Relaxed surfaces of Li3Ag3Sn (P63/m)

Miller indices refer to the conventional cell with roughly a = 7.7 Å, c = 4.8 Å. A slab's termination, or an adsorbate's site, needn't be the most stable one. Unless it was free, the lattice is the bulk crystal's, which may come from another functional.

A (0001) slab with OH added as an adsorbate (Ag12HLi12OSn4), relaxed in RPBE with the first 14 atoms held:
30
Lattice="7.796 0 0 -3.898 6.7515 0 0 0 21.7539" pbc="T T F"
Li 1.191 3.09 5.918
Li -1.818 4.175 5.918
Li 0.627 6.238 5.918
Sn 3.898 2.251 5.967
Ag 1.689 0.394 6.058
Ag 6.61 1.265 6.058
Ag 3.395 5.092 6.058
Sn 0 4.501 8.158
Ag 0.499 1.668 8.438
Ag -2.703 5.485 8.438
Ag 2.204 6.35 8.438
Li 3.298 0.675 8.464
Li 5.563 2.518 8.464
Li 2.834 3.559 8.464
Ag 1.672 0.463 10.823
Ag 6.559 1.217 10.823
Ag 3.462 5.071 10.822
Li 1.125 3.237 10.865
Li -1.658 4.158 10.865
Li 0.531 6.108 10.866
Sn 3.898 2.25 11.066
Ag 0.305 1.672 13.205
Ag -2.603 5.649 13.203
Ag 2.296 6.18 13.204
Sn 0 4.501 13.333
Li 3.47 0.669 13.803
Li 5.48 2.671 13.804
Li 2.741 3.41 13.803
O 3.897 2.25 14.711
H 3.896 2.25 15.679
